Relaxed crystal structures

VSb2 (I4/mcm), relaxed in PBEsol:
{"group": "I4/mcm", "cell": {"a": 6.515, "c": 5.513}, "sites": [["V", "4a", 0, 0, 0.25], ["Sb", "8h", 0.1572, 0.6572, 0]]}

V3Sb (Pm-3n), relaxed in PBEsol:
{"group": "Pm-3n", "cell": {"a": 4.871}, "sites": [["V", "6c", 0.25, 0, 0.5], ["Sb", "2a", 0, 0, 0]]}
